Relaxed structures from a DFT study of a Si dangling bond (backed by three O) near the interface of SiO2 on Si0.75Ge0.25(110) strained to Si

They can include metastable forms and reference structures, such as a clean host or a free molecule. Learned potentials proposed many of the starting structures, and made any amorphous part.

A periodic cell (Ge48H11O146Si256, charge +1), relaxed in HSE06:
461
Lattice="10.8886 11.5491 0 -10.8886 11.5491 0 -0.1192 0.8476 31.2664" pbc="T T T"
Si 1.481 4.104 0.551
Si -2.933 6.085 0.629
Si 1.441 7.924 0.635
Si -9.413 11.868 0.646
Si 1.495 11.874 0.639
Si 7.938 13.713 0.639
Si -2.953 13.79 0.631
Si 1.528 15.653 0.572
Si 2.811 6.059 0.719
Si 2.724 9.889 0.738
Si -2.914 17.666 0.667
Si 1.578 19.452 0.748
Si -4.18 8.048 0.849
Si -8.119 9.917 0.755
Si -2.823 9.953 0.781
Si -4.232 11.82 0.794
Si 6.641 11.767 0.846
Si -8.02 13.768 0.782
Si 2.907 13.751 0.791
Si 6.687 15.684 0.849
Si 2.914 17.567 0.755
Si 8.077 9.925 0.852
Si -4.213 15.737 0.869
Si 6.71 8.05 0.958
Si 0.009 0.323 2.537
Si -1.397 2.211 2.469
Si 0.001 4.136 2.461
Si -1.409 6.036 2.464
Ge -0.017 7.977 2.55
Si -0.007 11.87 2.509
Si -1.388 13.78 2.454
Si 0.034 15.683 2.469
Si -1.366 17.592 2.476
Si -1.373 9.954 2.613
Ge 0.032 19.526 2.585
Si -1.334 21.494 2.648
Si 3.997 6.056 2.738
Si -6.864 9.932 2.728
Si 3.985 9.913 2.721
Ge -5.48 8.004 2.811
Si -5.504 11.822 2.752
Si 5.359 11.792 2.784
Si -6.846 13.727 2.781
Si 4.059 13.725 2.8
Ge -5.514 15.691 2.827
Ge 5.439 15.652 2.843
Si 4.082 17.577 2.762
Ge 5.366 7.992 2.872
Si 1.275 4.165 4.489
Si -2.686 6.053 4.501
Si 1.227 11.833 4.545
Si 8.17 13.741 4.481
Si -2.724 13.762 4.461
Si 1.297 15.719 4.5
Si -2.684 17.604 4.497
Si 2.642 6.059 4.62
Si 1.28 7.96 4.596
Ge -2.705 9.924 4.606
Ge 8.187 9.915 4.62
Si -9.645 11.83 4.562
Si 6.785 11.845 4.625
Si -4.098 11.861 4.609
Ge -8.272 13.761 4.648
Si 2.681 17.602 4.618
Si 1.319 19.505 4.622
Si -4.054 7.957 4.686
Si 6.831 7.952 4.713
Ge -8.228 9.921 4.654
Ge 2.632 9.915 4.653
Ge 2.617 13.752 4.652
Si -4.032 15.693 4.659
Si 6.88 15.677 4.689
Si -0.031 0.246 6.525
Ge -1.419 2.165 6.492
Ge -0.024 4.153 6.497
Si -1.39 6.096 6.466
Si 4.073 6.053 6.506
Si -0.032 7.991 6.544
Si -0.041 11.803 6.513
Ge -1.422 13.73 6.478
Ge -0.014 15.707 6.501
Si -1.384 17.646 6.465
Si 4.088 17.599 6.516
Si -5.45 7.98 6.578
Si 5.428 7.978 6.595
Si -6.795 9.909 6.577
Si -1.378 9.901 6.582
Si 4.08 9.906 6.573
Si -5.426 11.82 6.553
Si 5.457 11.811 6.566
Ge -6.809 13.768 6.593
Ge 4.079 13.763 6.599
Si -5.42 15.708 6.554
Si 5.474 15.699 6.566
Si -0.017 19.536 6.553
Si -1.37 21.442 6.593
Ge -2.765 6.069 8.423
Ge -2.763 17.621 8.422
Si 1.333 4.112 8.48
Ge 2.711 6.058 8.473
Si -4.138 8.015 8.528
Si 1.334 8.006 8.469
Si 6.747 8.014 8.538
Si -8.145 9.879 8.508
Si -2.745 9.907 8.496
Si 2.735 9.88 8.506
Si 8.145 9.903 8.503
Ge -9.537 11.821 8.48
Si -4.096 11.825 8.484
Ge 1.345 11.825 8.473
Si 6.79 11.818 8.494
Si -2.764 13.748 8.464
Si 8.122 13.74 8.472
Si -8.186 13.778 8.532
Si 2.702 13.776 8.537
Si -4.113 15.661 8.487
Si 1.338 15.663 8.487
Si 6.776 15.655 8.499
Ge 2.72 17.607 8.479
Si 1.342 19.554 8.479
Si -1.402 2.189 10.392
Si -0.015 4.086 10.406
Ge -1.343 6.067 10.397
Si 4.075 6.092 10.424
Si 0.016 8.029 10.424
Si -1.377 9.908 10.409
Ge -5.484 11.82 10.44
Si -0.037 11.826 10.438
Ge 5.401 11.816 10.448
Si -1.4 13.742 10.388
Si -0.011 15.638 10.411
Ge -5.474 15.68 10.45
Ge -1.341 17.618 10.399
Si 4.08 17.642 10.431
Si 0.02 19.577 10.431
Si -1.376 21.454 10.416
Si -0.036 23.372 10.439
Si -5.457 7.992 10.48
Si 5.426 7.991 10.485
Si -6.851 9.865 10.473
Si 4.031 9.864 10.473
Si -6.878 13.756 10.462
Si 4.01 13.755 10.469
Ge 5.415 15.677 10.461
Si 1.316 4.101 12.344
Ge 2.669 6.069 12.341
Si -2.756 13.745 12.313
Si 8.128 13.742 12.315
Ge 2.674 17.619 12.349
Ge -2.754 6.057 12.382
Si -4.143 7.998 12.433
Si 1.304 8.027 12.399
Si 6.743 7.996 12.435
Si -8.18 9.904 12.417
Ge -2.728 9.906 12.383
Si 2.705 9.904 12.42
Ge 8.159 9.903 12.388
Si -9.544 11.807 12.354
Si -4.114 11.841 12.398
Si 1.344 11.808 12.356
Si 6.772 11.838 12.406
Si -8.213 13.738 12.388
Si 2.676 13.739 12.395
Si -4.106 15.646 12.399
Si 6.783 15.645 12.411
Si 1.319 15.653 12.352
Ge -2.753 17.607 12.385
Si 1.308 19.576 12.404
Ge -1.372 2.215 14.243
Ge -1.366 13.767 14.244
Si 0.003 4.152 14.285
Si -1.358 6.066 14.304
Ge 4.098 6.067 14.313
Si -0.032 7.984 14.344
Si -5.468 11.828 14.322
Ge 0.018 11.784 14.347
Si 5.416 11.826 14.329
Si -6.835 13.718 14.292
Si 4.055 13.721 14.3
Si -5.469 15.619 14.306
Si 5.422 15.621 14.322
Si 0.01 15.704 14.297
Si -1.355 17.615 14.309
Ge 4.102 17.618 14.322
Si -0.028 19.533 14.349
Ge 0.013 23.329 14.34
Si -5.461 8.039 14.389
Si 5.423 8.036 14.388
Si -6.855 9.923 14.385
Si -1.403 9.869 14.37
Si 4.029 9.922 14.39
Si -1.405 21.414 14.375
Si 1.453 4.094 16.136
Si 2.714 6.035 16.236
Ge -2.813 6.057 16.192
Si -8.117 13.712 16.244
Si -4.148 15.636 16.231
Si 1.46 15.647 16.153
Ge -2.812 17.603 16.197
Si -2.807 9.911 16.257
Si 8.073 9.909 16.259
Si -9.54 11.845 16.326
Si -4.132 11.826 16.256
Si 6.75 11.824 16.264
Si 1.357 11.853 16.336
Ge -2.684 13.742 16.265
Si 2.783 13.719 16.258
Ge 8.196 13.742 16.262
Si 6.739 15.64 16.252
Si 2.728 17.585 16.253
Si -4.194 8.025 16.381
Ge 1.298 7.974 16.353
Si 6.689 8.021 16.379
Si -8.179 9.928 16.369
Si 2.704 9.926 16.375
Ge 1.306 19.522 16.356
Si -1.372 5.933 18.049
Si 0.19 4.191 18.054
Si 0.201 15.742 18.078
Si -1.371 17.476 18.057
Si -1.222 2.324 18.166
Si 4.027 5.989 18.158
Si -0.23 7.97 18.246
Si -1.474 9.973 18.168
Si -5.433 11.799 18.219
Si 5.447 11.791 18.227
Si -6.778 13.726 18.188
Si 4.12 13.731 18.207
Si -1.213 13.874 18.175
Si -5.461 15.655 18.177
Si 5.447 15.657 18.218
Si 4.043 17.541 18.181
Si -0.236 19.52 18.237
Si -1.493 21.517 18.174
Si -0.043 23.358 18.248
Si 5.266 7.948 18.335
Si -5.605 7.953 18.348
Si -0.025 11.811 18.264
Si -6.893 9.979 18.375
Si 3.982 9.979 18.386
O -2.275 5.487 19.358
H -7.696 13.73 19.364
H 3.194 13.728 19.378
O -2.252 14.292 19.387
O 8.634 14.287 19.382
O -2.276 17.033 19.37
O 1.052 4.333 19.468
O 3.102 5.991 19.516
O -4.45 11.742 19.544
O -4.512 15.649 19.528
O 1.062 15.887 19.494
O 3.106 17.551 19.53
O -2.353 10.126 19.558
O 8.513 10.1 19.568
O -10.043 11.586 19.618
O 0.85 11.583 19.644
O 6.412 11.706 19.565
O 6.393 15.65 19.574
O -4.8 7.69 19.782
O 6.067 7.664 19.77
O -7.782 10.264 19.751
O 3.115 10.271 19.777
Si -2.921 4.114 19.925
Si -2.948 15.66 19.905
Si 1.929 5.333 20.394
Si 1.935 16.9 20.415
Si 0.285 7.904 20.522
Si 7.404 10.829 20.481
Si -3.455 10.87 20.465
Si 0.279 19.463 20.507
Si -9.135 10.643 20.567
Si 1.757 10.64 20.596
O 1.037 6.538 20.995
O 1.066 9.242 21.011
O 1.03 18.105 20.995
O 1.047 20.806 20.999
H -1.032 7.921 21.184
H -1.041 19.476 21.164
Si 6.119 8.139 21.3
Si -4.776 8.199 21.308
O -4.231 9.72 21.294
O 6.635 9.672 21.318
O -2.632 4.102 21.489
O -2.786 11.882 21.536
O -2.74 15.648 21.483
O 2.564 4.507 21.615
O 8.053 11.825 21.572
O 2.567 16.112 21.662
O -6.248 8.233 21.997
O -8.971 11.44 21.957
O 1.912 11.424 22.001
O 4.68 8.125 22.055
O -3.849 18.687 22.21
O -3.902 7.215 22.269
O -7.764 13.621 22.488
O 3.015 13.669 22.497
O 4.986 15.434 22.576
O -5.896 15.496 22.574
Si -7.495 15.203 22.671
Si 3.378 15.228 22.709
Si -2.159 4.576 22.934
Si -2.183 16.069 22.906
O -1.725 6.139 23.009
Si -3.169 12.341 23.036
O -4.249 13.529 23.046
O -1.66 17.61 22.975
Si 7.752 12.333 23.071
Si -8.777 12.535 23.123
O 6.609 13.457 23.114
Si 2.088 12.535 23.16
O -0.928 15.168 23.335
O -0.886 3.728 23.423
Si -2.71 18.77 23.358
Si -2.805 7.254 23.473
O -2.348 20.354 23.456
O 0.765 1.718 23.646
Si -6.423 8.336 23.601
Si -4.791 14.925 23.623
Si 6.104 14.897 23.631
Si 4.555 8.308 23.655
O -2.456 8.839 23.655
O 9.115 12.826 23.737
O 0.715 13.178 23.745
O -3.495 4.302 23.826
O -3.871 11.123 23.789
O -1.842 12.754 23.848
O -3.492 15.877 23.867
O -7.635 9.312 23.979
O 3.424 9.376 24.011
O 7.208 11.11 23.964
H 0.457 21.243 24.14
Si -0.63 2.317 24.168
O 2.93 3.983 24.194
O 5.994 8.819 24.238
Si -0.687 13.818 24.191
O 2.963 15.569 24.245
O 4.095 18.418 24.194
O 4.133 6.899 24.335
O -5.044 8.881 24.261
Si 7.414 9.593 24.352
Si -3.641 9.675 24.417
H 0.613 9.661 24.45
O -8.159 11.793 24.424
O 2.815 11.847 24.438
O -3.127 6.823 25.02
Si -8.44 10.295 24.977
Si 2.668 10.358 25.048
O -5.57 14.769 25.044
O -2.99 18.434 24.968
O 0.867 21.487 24.969
O 5.355 14.803 25.07
O 1.118 9.932 25.216
Si -7.049 15.251 25.509
Si 3.905 15.337 25.55
Si 3.407 6.566 25.747
O 1.801 6.75 25.69
Si 3.568 18.227 25.715
O -0.761 2.568 25.77
O -0.827 14.253 25.759
O 1.949 18.409 25.789
O 8.01 9.513 25.87
O -3.25 9.901 25.965
O -0.714 7.192 26.149
O -1.876 4.886 26.33
O 3.889 5.122 26.275
Si -2.164 6.476 26.279
O 4.002 16.779 26.282
Si -2.075 18.168 26.255
O -0.632 18.862 26.295
O -7.72 14.139 26.45
O -7.955 10.113 26.511
O 3.359 10.229 26.518
H -4.207 12.214 26.508
O 3.252 14.244 26.521
O -1.869 16.612 26.508
O -6.622 7.833 26.582
Si -1.447 3.455 26.941
Si 0.723 7.048 26.865
O 3.891 7.611 26.851
Si 0.852 18.625 26.943
Si -4.081 10.842 27.004
Si -1.448 15.096 26.984
O 5.74 9.293 27.061
Si 7.293 9.166 27.241
O -5.518 10.184 27.201
Si 4.16 9.102 27.339
Si -6.816 9.268 27.294
O -3.031 19.012 27.548
O -2.86 7.032 27.619
O 8.132 14.33 27.629
O -2.795 14.46 27.621
O 1.074 8.344 27.77
O 1.363 12.907 27.801
O 0.789 5.843 27.926
O -9.569 12.863 27.858
Si -8.29 13.845 27.922
O 0.833 17.368 27.928
O 1.264 19.868 27.871
Si 2.648 13.865 27.953
O -0.435 3.62 28.195
O -0.417 15.191 28.22
O 7.666 10.147 28.44
O -3.363 10.841 28.447
O 2.146 3.684 28.623
O 9.861 11.813 28.586
O -1.005 12.026 28.573
O -1.139 9.42 28.684
O 2.175 15.227 28.699
O -3.499 16.683 28.724
Si 0.763 4.508 28.801
O -7.143 13.129 28.814
Si 0.798 16.054 28.843
O -0.952 20.765 28.822
O -3.505 4.94 28.943
O -7.026 8.897 28.86
O 3.931 9.081 28.934
O 3.732 13.067 28.851
Si -3.502 6.537 29.004
Si 0.435 9.189 28.981
Si -10.362 12.071 29.01
Si 0.561 12.13 28.963
Si 7.461 14.892 28.996
Si -3.48 15.067 28.958
Si -3.566 18.228 29.041
O -5.011 7.113 29.111
O 5.838 7.249 29.138
O 1.165 10.632 29.066
Si -1.91 10.781 29.094
O 5.937 14.387 29.084
O -5.009 14.602 29.077
Si 0.636 20.674 29.104
Si 9.062 10.526 29.163
O 1.234 22.169 29.179
Si -6.135 7.992 29.872
Si 4.805 13.619 29.924
Si -6.104 13.733 29.891
Si 4.71 8.101 29.964
O -2.6 6.988 30.286
O 8.313 14.453 30.315
O -2.622 14.695 30.283
O -2.618 18.621 30.276
O 0.558 4.855 30.367
O 0.584 8.516 30.442
O -10.303 12.821 30.442
O 0.684 12.86 30.403
O 0.576 16.437 30.395
O 0.775 19.983 30.54
O 3.721 7.062 30.682
O 8.847 10.738 30.728
O -2 10.852 30.699
O -5.333 12.581 30.716
O 3.77 18.549 30.689
O 5.532 12.455 30.779
O -5.376 9.005 30.871
H -7.289 10.791 30.885
H 3.552 10.777 30.87
O 4.003 14.595 30.932
O -6.935 14.665 30.91
O 5.507 9.039 30.984
H -5.258 16.639 30.972
H 5.572 16.569 31.018

A periodic cell (Ge48H11O146Si256, net moment 1 μB), relaxed in HSE06:
461
Lattice="10.8886 11.5491 0 -10.8886 11.5491 0 -0.1192 0.8476 31.2664" pbc="T T T"
Si 1.511 4.098 0.554
Si -2.923 6.083 0.64
Si -9.389 11.873 0.642
Si 1.498 11.873 0.642
Si 1.511 15.647 0.555
Si -2.922 17.634 0.64
Si 2.863 6.043 0.682
Si 1.466 7.905 0.666
Si -8.159 9.884 0.727
Si 2.729 9.884 0.727
Si -2.953 13.72 0.654
Si 7.935 13.718 0.653
Si 2.862 17.591 0.684
Si 1.467 19.454 0.666
Si -2.825 9.943 0.811
Si 8.066 9.944 0.814
Si -7.986 13.756 0.79
Si 2.901 13.755 0.79
Si -4.18 8.038 0.85
Si 6.711 8.04 0.851
Si -4.26 11.776 0.868
Si 6.628 11.776 0.868
Si -4.203 15.691 0.852
Si 6.685 15.69 0.852
Si 0.002 0.308 2.517
Si -1.391 2.208 2.469
Si 0.018 4.127 2.461
Si -1.395 6.028 2.471
Si 0.001 11.857 2.517
Si -1.391 13.757 2.47
Si 0.018 15.676 2.461
Si -1.395 17.577 2.471
Ge 0.013 7.955 2.58
Si -1.351 9.93 2.621
Ge 0.014 19.505 2.58
Si -1.35 21.479 2.623
Si 4.027 6.051 2.717
Si -6.899 9.909 2.711
Si 3.989 9.908 2.711
Si 4.027 17.599 2.718
Ge -5.495 7.997 2.804
Ge 5.394 7.998 2.804
Si -5.543 11.801 2.795
Si 5.345 11.801 2.796
Si -6.839 13.734 2.8
Si 4.049 13.733 2.8
Ge -5.484 15.678 2.825
Ge 5.404 15.677 2.825
Si 1.283 4.166 4.491
Si -2.687 6.048 4.498
Si -9.654 11.822 4.549
Si 1.234 11.822 4.549
Si -2.729 13.747 4.471
Si 8.16 13.747 4.47
Si 1.283 15.715 4.492
Si -2.687 17.597 4.498
Si 2.667 6.051 4.606
Si 1.299 7.946 4.618
Ge -8.245 9.906 4.649
Ge -2.703 9.909 4.604
Ge 2.643 9.906 4.649
Ge 8.185 9.909 4.605
Si -4.103 11.843 4.623
Si 6.786 11.843 4.623
Si 2.667 17.6 4.607
Si 1.299 19.495 4.618
Si -4.062 7.948 4.678
Si 6.827 7.948 4.678
Ge -8.28 13.753 4.651
Ge 2.608 13.752 4.652
Si -4.028 15.684 4.67
Si 6.86 15.684 4.67
Si -0.039 0.245 6.513
Ge -1.423 2.17 6.482
Ge -0.022 4.154 6.495
Si 4.082 6.046 6.503
Si -1.392 6.092 6.466
Si -0.039 11.794 6.513
Ge -1.424 13.719 6.482
Ge -0.022 15.703 6.496
Si -1.392 17.642 6.466
Si 4.082 17.595 6.504
Si -5.455 7.974 6.573
Si -0.028 7.982 6.553
Si 5.434 7.974 6.573
Si -6.803 9.902 6.569
Si -1.376 9.891 6.582
Si 4.085 9.902 6.569
Si -5.429 11.809 6.563
Si 5.46 11.809 6.563
Ge -6.812 13.759 6.593
Ge 4.077 13.759 6.593
Si -5.419 15.698 6.559
Si 5.47 15.697 6.559
Si -0.027 19.531 6.553
Si -1.376 21.44 6.583
Ge -2.767 6.066 8.422
Ge -2.767 17.615 8.422
Si 1.335 4.11 8.479
Ge 2.717 6.054 8.471
Si -4.142 8.011 8.525
Si 1.337 8.001 8.475
Si 6.747 8.011 8.525
Si -8.149 9.876 8.502
Si -2.744 9.901 8.496
Si 2.739 9.876 8.502
Si 8.145 9.901 8.496
Ge -9.542 11.819 8.472
Si -4.097 11.818 8.49
Ge 1.346 11.819 8.472
Si 6.792 11.818 8.49
Si -2.764 13.741 8.468
Si 8.124 13.741 8.468
Si -8.187 13.773 8.532
Si 2.701 13.773 8.533
Si -4.115 15.654 8.493
Si 1.335 15.659 8.48
Si 6.774 15.653 8.493
Ge 2.717 17.604 8.471
Si 1.338 19.55 8.476
Si -1.4 2.19 10.389
Si -0.011 4.086 10.406
Ge -1.342 6.066 10.394
Si 4.078 6.09 10.426
Si 0.019 8.025 10.428
Si -1.376 9.903 10.409
Ge -5.485 11.816 10.443
Si -0.036 11.822 10.435
Ge 5.404 11.816 10.443
Si -1.4 13.739 10.389
Si -0.011 15.635 10.406
Ge -1.342 17.615 10.394
Si 4.078 17.639 10.427
Si 0.019 19.574 10.428
Si -1.376 21.452 10.41
Si -0.036 23.371 10.435
Si -5.459 7.989 10.478
Si 5.43 7.989 10.478
Si -6.854 9.863 10.468
Si 4.034 9.862 10.468
Si -6.879 13.753 10.464
Si 4.01 13.753 10.464
Ge -5.473 15.675 10.457
Ge 5.415 15.675 10.457
Si 1.32 4.103 12.346
Ge 2.676 6.069 12.348
Si -2.755 13.744 12.314
Si 8.133 13.744 12.314
Si 1.32 15.652 12.346
Ge 2.676 17.618 12.348
Ge -2.752 6.057 12.38
Si -4.144 7.995 12.432
Si 1.308 8.025 12.402
Si 6.745 7.995 12.432
Si -8.181 9.902 12.414
Ge -2.726 9.903 12.383
Si 2.708 9.902 12.414
Ge 8.162 9.903 12.384
Si -9.543 11.806 12.352
Si -4.113 11.839 12.398
Si 1.345 11.806 12.352
Si 6.776 11.839 12.398
Si -8.212 13.738 12.39
Si 2.677 13.737 12.39
Si -4.105 15.645 12.407
Si 6.784 15.645 12.408
Ge -2.752 17.606 12.38
Si 1.308 19.574 12.402
Ge -1.364 2.219 14.243
Ge -1.364 13.768 14.242
Si 0.011 4.157 14.29
Si -1.355 6.067 14.301
Ge 4.102 6.069 14.326
Si -0.025 7.982 14.348
Si -5.469 11.828 14.317
Ge 0.019 11.782 14.341
Si 5.419 11.828 14.318
Si -6.832 13.722 14.294
Si 4.057 13.722 14.294
Si -5.464 15.622 14.32
Si 5.424 15.622 14.32
Si 0.012 15.706 14.29
Si -1.355 17.616 14.302
Ge 4.102 17.618 14.326
Si -0.026 19.531 14.348
Ge 0.019 23.331 14.341
Si -5.461 8.038 14.389
Si 5.428 8.038 14.39
Si -6.856 9.922 14.382
Si -1.401 9.865 14.371
Si 4.033 9.922 14.382
Si -1.402 21.414 14.372
Si 1.462 4.101 16.144
Si 1.462 15.65 16.144
Ge -2.811 6.059 16.188
Si -4.13 11.828 16.244
Si 6.759 11.828 16.245
Si -8.107 13.721 16.249
Si 2.782 13.721 16.25
Si -4.145 15.64 16.249
Si 6.744 15.64 16.25
Ge -2.81 17.608 16.189
Si 2.731 6.038 16.262
Si -2.811 9.909 16.254
Si 8.078 9.909 16.255
Si -9.529 11.852 16.325
Si 1.361 11.852 16.325
Ge -2.684 13.744 16.261
Ge 8.204 13.745 16.261
Si 2.731 17.587 16.261
Si -4.199 8.022 16.385
Ge 1.305 7.974 16.358
Si 6.69 8.021 16.386
Si -8.178 9.926 16.366
Si 2.711 9.926 16.366
Ge 1.305 19.523 16.359
Si -1.369 5.94 18.044
Si -1.369 17.489 18.044
Si 0.195 4.199 18.061
Si 0.195 15.749 18.062
Si -1.214 2.331 18.168
Si 4.042 5.983 18.197
Si -0.231 7.978 18.243
Si -1.478 9.978 18.163
Si -5.434 11.796 18.199
Si -0.028 11.816 18.247
Si 5.455 11.796 18.201
Si -6.767 13.73 18.195
Si 4.122 13.73 18.196
Si -1.213 13.88 18.168
Si -5.437 15.654 18.216
Si 5.452 15.654 18.217
Si 4.042 17.533 18.197
Si -0.232 19.528 18.244
Si -1.479 21.528 18.164
Si -0.029 23.366 18.248
Si -5.605 7.947 18.363
Si 5.283 7.947 18.364
Si -6.889 9.979 18.369
Si 3.999 9.979 18.369
O -2.281 5.498 19.347
O -2.282 17.047 19.347
H -7.689 13.722 19.369
H 3.2 13.721 19.369
O -2.244 14.3 19.382
O 8.645 14.3 19.383
O 1.048 4.344 19.478
O -4.458 11.73 19.523
O 6.43 11.73 19.526
O 1.048 15.894 19.48
O 3.12 5.963 19.556
O -2.355 10.128 19.554
O 8.533 10.128 19.555
O -10.032 11.593 19.616
O 0.856 11.592 19.615
O -4.491 15.647 19.571
O 6.398 15.647 19.572
O 3.119 17.515 19.555
O -7.762 10.29 19.744
O 3.127 10.289 19.744
O -4.8 7.685 19.796
O 6.088 7.686 19.797
Si -2.916 4.124 19.925
Si -2.917 15.672 19.924
Si 1.918 5.337 20.422
Si 1.919 16.888 20.422
Si 0.287 7.929 20.52
Si -3.464 10.871 20.456
Si 7.425 10.87 20.458
Si 0.287 19.48 20.52
Si -9.114 10.661 20.57
Si 1.774 10.659 20.57
O 1.03 6.558 20.988
O 1.085 9.261 20.981
O 1.03 18.109 20.989
O 1.085 20.812 20.981
H -1.027 7.959 21.186
H -1.027 19.51 21.186
Si -4.775 8.199 21.323
Si 6.113 8.199 21.324
O -4.232 9.721 21.292
O 6.656 9.72 21.295
O -2.621 4.13 21.486
O -2.816 11.906 21.51
O 8.072 11.903 21.515
O -2.622 15.677 21.485
O 2.497 4.515 21.672
O 2.5 16.069 21.673
O -8.931 11.472 21.944
O 1.956 11.469 21.944
O -6.25 8.229 22.002
O 4.639 8.23 22.004
O -3.895 7.226 22.293
O -3.895 18.774 22.292
O -7.806 13.657 22.585
O 3.077 13.658 22.578
O -5.942 15.523 22.574
O 4.947 15.52 22.574
Si -7.537 15.24 22.738
Si 3.351 15.24 22.737
Si -2.17 4.601 22.94
Si -2.17 16.149 22.939
O -1.708 6.16 23.01
Si -3.192 12.383 23.007
Si 7.699 12.383 23.012
O -4.283 13.563 23.019
O 6.606 13.561 23.02
O -1.706 17.707 23.007
Si -8.814 12.532 23.154
Si 2.073 12.533 23.151
O -0.933 3.716 23.452
Si -2.785 7.277 23.489
O -0.935 15.263 23.451
Si -2.783 18.824 23.486
O 0.7 1.69 23.635
Si -6.434 8.346 23.607
Si 4.457 8.348 23.609
O 0.697 13.236 23.634
Si -4.809 14.967 23.601
Si 6.079 14.964 23.603
O -2.464 8.867 23.663
O -2.461 20.415 23.657
O -3.529 4.382 23.812
O -3.872 11.159 23.776
O 7.024 11.161 23.789
O -1.86 12.819 23.78
O 9.032 12.822 23.778
O -3.529 15.933 23.812
O -7.663 9.301 23.977
O 3.231 9.306 23.981
Si -0.683 2.292 24.18
O 4.107 6.882 24.217
O -5.054 8.916 24.248
O 5.839 8.916 24.249
Si -0.686 13.838 24.18
O 4.107 18.428 24.215
O 2.937 4.061 24.267
O 2.936 15.606 24.267
Si -3.652 9.713 24.41
Si 7.242 9.709 24.411
O -8.211 11.785 24.461
O 2.68 11.791 24.459
H 0.403 9.199 24.827
O 0.808 10.066 24.836
H 0.398 20.744 24.824
O 0.803 21.61 24.836
Si -8.491 10.273 24.971
Si 2.402 10.28 24.972
O -5.549 14.831 25.044
O 5.339 14.828 25.045
O -3.046 18.402 25.049
O -3.049 6.852 25.051
Si -6.993 15.36 25.557
Si 3.894 15.356 25.557
Si 3.608 18.256 25.749
O -0.77 2.542 25.786
Si 3.607 6.71 25.75
O -0.772 14.09 25.785
O 2.005 6.966 25.865
O 2.007 18.516 25.865
O -3.288 9.936 25.965
O 7.616 9.916 25.971
O -0.594 7.152 26.14
O -0.592 18.702 26.139
O -1.822 4.885 26.343
O 4.005 5.245 26.304
Si -2.075 6.479 26.292
O -1.819 16.436 26.34
O 4.003 16.791 26.303
Si -2.073 18.029 26.291
O -8.002 10.029 26.501
O 2.891 10.04 26.503
H -4.218 12.266 26.479
O -7.629 14.249 26.523
O 3.258 14.246 26.524
O -6.513 7.848 26.582
O 4.372 7.853 26.583
Si 0.809 7.045 26.946
Si 0.811 18.594 26.945
Si -1.422 3.445 26.959
Si -4.109 10.901 26.991
Si 6.793 10.906 26.984
Si -1.42 14.997 26.959
O -5.564 10.273 27.196
O 5.335 10.274 27.194
Si -6.803 9.276 27.283
Si 4.088 9.283 27.283
O -2.752 7.04 27.643
O -2.746 14.361 27.647
O 8.14 14.355 27.645
O -2.75 18.59 27.642
O -9.495 12.865 27.817
O 1.391 12.865 27.819
O 0.889 5.78 27.917
O 1.008 8.322 27.898
O 0.892 17.33 27.916
O 1.007 19.871 27.899
Si -8.226 13.847 27.954
Si 2.662 13.845 27.955
O -0.398 3.602 28.205
O -0.395 15.153 28.203
O -3.388 10.901 28.434
O 7.497 10.901 28.444
O -1.004 12.041 28.574
O 9.887 12.044 28.574
O 2.184 3.645 28.717
O -1.196 9.445 28.735
O 2.186 15.193 28.718
O -1.195 20.997 28.737
Si 0.802 4.472 28.832
O -7.021 8.886 28.843
O 3.872 8.895 28.843
O -7.126 13.064 28.846
O 3.761 13.061 28.848
Si 0.805 16.022 28.831
O -3.496 4.96 28.94
O -3.498 16.514 28.942
Si -3.459 6.556 29.004
Si -10.329 12.133 28.984
Si 0.556 12.132 28.985
Si -3.42 14.918 29.011
Si 7.467 14.914 29.009
Si -3.458 18.11 29.004
O -4.966 7.145 29.093
Si 0.366 9.196 29.075
O 1.125 10.624 29.147
Si -1.946 10.83 29.104
Si 8.946 10.834 29.108
O -4.941 14.408 29.103
O 5.945 14.406 29.103
O -4.964 18.701 29.091
Si 0.366 20.746 29.075
O 1.127 22.174 29.147
Si -6.12 7.992 29.854
Si 4.77 7.997 29.853
Si -6.078 13.634 29.933
Si 4.809 13.632 29.933
O -2.574 6.989 30.303
O -2.571 14.482 30.332
O 8.316 14.477 30.33
O -2.573 18.542 30.303
O 0.561 4.859 30.383
O -10.208 12.882 30.414
O 0.677 12.881 30.415
O 0.562 16.409 30.382
O 0.492 8.525 30.535
O 0.492 20.076 30.536
O 3.781 6.997 30.657
O -2.047 10.921 30.706
O 8.847 10.926 30.71
O 3.78 18.541 30.66
O -5.37 12.475 30.804
O 5.518 12.473 30.805
O -5.373 8.999 30.869
O 5.517 9.002 30.871
H -7.327 10.753 30.86
H 3.561 10.753 30.861
O -6.893 14.612 30.929
O 3.995 14.609 30.929
H -5.3 16.58 31.005
H 5.589 16.578 31.005
